Relaxed surfaces of Tb2V2O7 (Fd-3m)

Miller indices refer to the conventional cell with roughly a = 10.0 Å. A slab's termination, or an adsorbate's site, needn't be the most stable one. Unless it was free, the lattice is the bulk crystal's, which may come from another functional.

A (111) slab (28 O, 8 Tb and 8 V atoms, net moment 8 μB), relaxed in r2SCAN with the first 18 atoms held:
44
Lattice="7.0874 0 0 -3.5437 6.1379 0 0 0 25.507" pbc="T T F"
O 3.868 0.187 11.114
O 6.763 0.187 11.114
O 5.316 2.694 11.114
V 0 2.046 11.572
V 3.544 2.046 11.572
Tb -1.772 5.115 11.572
V 1.772 5.115 11.572
O 1.772 1.398 12.03
O 0.325 3.904 12.03
O 3.219 3.904 12.03
O -0.325 1.858 13.477
O 3.868 1.858 13.477
O 1.772 5.49 13.477
O -1.772 5.115 13.742
Tb 1.772 1.023 14.465
V 5.316 1.023 14.465
Tb 0 4.092 14.465
Tb 3.544 4.092 14.465
O 1.772 1.438 7.801
O 0.36 3.884 7.801
O 3.184 3.884 7.801
O 5.316 1.023 7.949
V 1.772 3.069 8.415
Tb 3.606 0.036 8.804
Tb 7.025 0.036 8.804
Tb 5.316 2.997 8.804
O -1.772 5.115 9.399
O 0.332 2.238 9.773
O 3.212 2.238 9.773
O 1.772 4.731 9.773
O 1.772 3.069 15.416
O 3.795 0.145 15.473
O 6.836 0.145 15.473
O 5.316 2.779 15.473
O 1.772 0.653 17.181
O -0.32 4.277 17.181
O 3.864 4.277 17.181
V 3.627 0.048 17.254
V 7.004 0.048 17.254
V 5.316 2.973 17.254
Tb 1.772 3.069 17.559
O -0.386 1.823 17.884
O 3.93 1.823 17.884
O 1.772 5.561 17.884

A (331) slab (70 O, 20 Tb and 20 V atoms, net moment 20 μB), relaxed in r2SCAN with the first 43 atoms held:
110
Lattice="7.0874 0 0 3.5437 15.4466 0 0 0 27.2987" pbc="T T F"
V 3.544 4.878 11.532
V 7.087 4.878 11.532
V 5.316 12.601 11.532
Tb 8.859 12.601 11.532
O 1.772 4.105 11.714
O 3.868 11.456 12.135
O 6.763 11.456 12.135
O 5.316 1.666 12.289
O 1.772 1.219 12.394
Tb 0 0 12.682
Tb 3.544 0 12.682
O 3.219 6.429 12.653
O 7.412 6.429 12.653
V 1.772 7.723 12.682
Tb 5.316 7.723 12.682
O 3.219 9.017 12.71
O 7.412 9.017 12.71
O 8.859 14.227 12.969
O 5.316 13.78 13.074
O 3.868 3.99 13.228
O 6.763 3.99 13.228
O 8.859 11.341 13.649
Tb 1.772 2.845 13.831
V 5.316 2.845 13.831
V 3.544 10.569 13.831
V 7.087 10.569 13.831
O 5.316 9.796 14.014
O 3.868 1.7 14.435
O 6.763 1.7 14.435
O 1.772 7.357 14.588
O 5.316 6.91 14.694
Tb 3.544 5.691 14.981
Tb 7.087 5.691 14.981
O 3.868 12.12 14.953
O 6.763 12.12 14.953
V 5.316 13.414 14.981
Tb 8.859 13.414 14.981
O 3.868 14.708 15.01
O 6.763 14.708 15.01
O 1.772 4.471 15.269
O 5.316 4.024 15.374
O 3.219 9.681 15.527
O 7.412 9.681 15.527
O 5.316 5.347 7.772
O 1.772 5.822 7.828
O 1.772 2.924 8.311
Tb 3.505 4.256 8.318
Tb 7.127 4.256 8.318
O 5.316 2.503 8.496
O 3.187 8.099 8.679
O 7.444 8.099 8.679
O 5.316 14.799 8.854
V 1.772 7.162 9.011
O 8.859 14.314 8.991
Tb 5.316 6.861 9.33
V 3.546 14.691 9.388
V 7.085 14.691 9.388
O 3.24 5.812 9.924
O 7.391 5.812 9.924
O 8.859 11.032 10.041
O 5.316 11.54 10.102
V 5.316 2.118 10.168
O 3.754 0.817 10.264
O 6.877 0.817 10.264
Tb 1.772 2.163 10.346
O 3.851 3.356 10.414
O 6.78 3.356 10.414
Tb 3.486 9.813 10.504
Tb 7.145 9.813 10.504
O 5.316 8.592 10.667
O 8.859 8.101 10.812
O 3.737 13.775 10.951
O 6.894 13.775 10.951
O 5.316 5.668 11.383
O 1.772 1.668 15.947
V 8.859 8.627 15.994
Tb 5.316 8.626 16.075
V 3.477 0.787 16.163
V 7.154 0.787 16.163
O 5.316 0.05 16.306
O 3.21 7.417 16.652
O 7.421 7.417 16.652
O 5.316 12.884 16.936
V 5.316 3.531 17.118
O 8.859 12.718 17.122
O 3.883 2.469 17.274
O 6.748 2.469 17.274
Tb 1.772 3.631 17.324
O 3.941 4.961 17.419
O 6.69 4.961 17.419
O 8.859 9.809 17.645
Tb 3.534 11.419 17.577
Tb 7.097 11.419 17.577
O 3.957 15.387 17.701
O 6.674 15.387 17.701
O 5.316 10.089 17.753
O 5.316 7.279 18.11
V 3.433 6.556 18.221
V 7.198 6.556 18.221
Tb 8.859 14.519 18.257
O 1.772 5.67 18.434
V 5.316 13.988 18.377
O 3.814 13.266 19.022
O 6.817 13.266 19.022
V 8.859 9.328 19.425
Tb 5.316 8.888 19.549
O 3.222 7.705 19.573
O 7.409 7.705 19.573
O 3.259 10.249 19.69
O 7.372 10.249 19.69

A (110) slab (42 O, 12 Tb and 12 V atoms, net moment 12 μB), relaxed in r2SCAN with the first 22 atoms held:
66
Lattice="7.0874 0 0 0 10.0231 0 0 0 24.564" pbc="T T F"
Tb 0 0 11.234
Tb 3.544 0 11.234
O 1.772 1.253 11.234
O 5.316 1.712 11.234
O 1.772 4.218 11.234
V 0 5.012 11.234
V 3.544 5.012 11.234
O 5.316 5.805 11.234
O 1.772 8.311 11.234
O 5.316 8.77 11.234
O 3.868 3.759 12.681
O 6.763 3.759 12.681
O 0.325 6.264 12.681
O 3.219 6.264 12.681
Tb 1.772 2.506 13.006
V 5.316 2.506 13.006
V 1.772 7.517 13.006
Tb 5.316 7.517 13.006
O 3.868 1.253 13.33
O 6.763 1.253 13.33
O 0.325 8.77 13.33
O 3.219 8.77 13.33
O 1.772 0.223 7.338
O 5.316 9.8 7.338
O 1.772 3.768 7.625
O 5.316 6.255 7.625
V 0 0 7.842
V 3.544 0 7.842
O 5.316 3.348 7.75
O 1.772 6.675 7.75
Tb 0 5.012 7.914
Tb 3.544 5.012 7.914
O 3.743 1.308 9.093
O 6.888 1.308 9.093
O 0.2 8.715 9.093
O 3.344 8.715 9.093
V 5.316 2.58 9.332
V 1.772 7.443 9.332
Tb 1.772 2.619 9.477
Tb 5.316 7.404 9.477
O 3.853 3.766 9.801
O 6.778 3.766 9.801
O 0.309 6.258 9.801
O 3.235 6.258 9.801
V 0 0 14.833
V 3.544 0 14.833
O 1.772 0.828 14.762
O 5.316 3.453 14.777
O 1.772 6.57 14.777
O 5.316 9.195 14.762
O 1.772 3.661 14.944
O 5.316 6.362 14.944
Tb 0 5.012 14.982
Tb 3.544 5.012 14.982
O 3.96 1.249 16.157
O 6.671 1.249 16.157
O 0.416 8.774 16.157
O 3.128 8.774 16.157
V 5.316 2.705 16.391
V 1.772 7.318 16.391
Tb 1.772 2.175 16.477
Tb 5.316 7.848 16.477
O 3.878 3.582 16.906
O 6.754 3.582 16.906
O 0.334 6.441 16.906
O 3.21 6.441 16.906
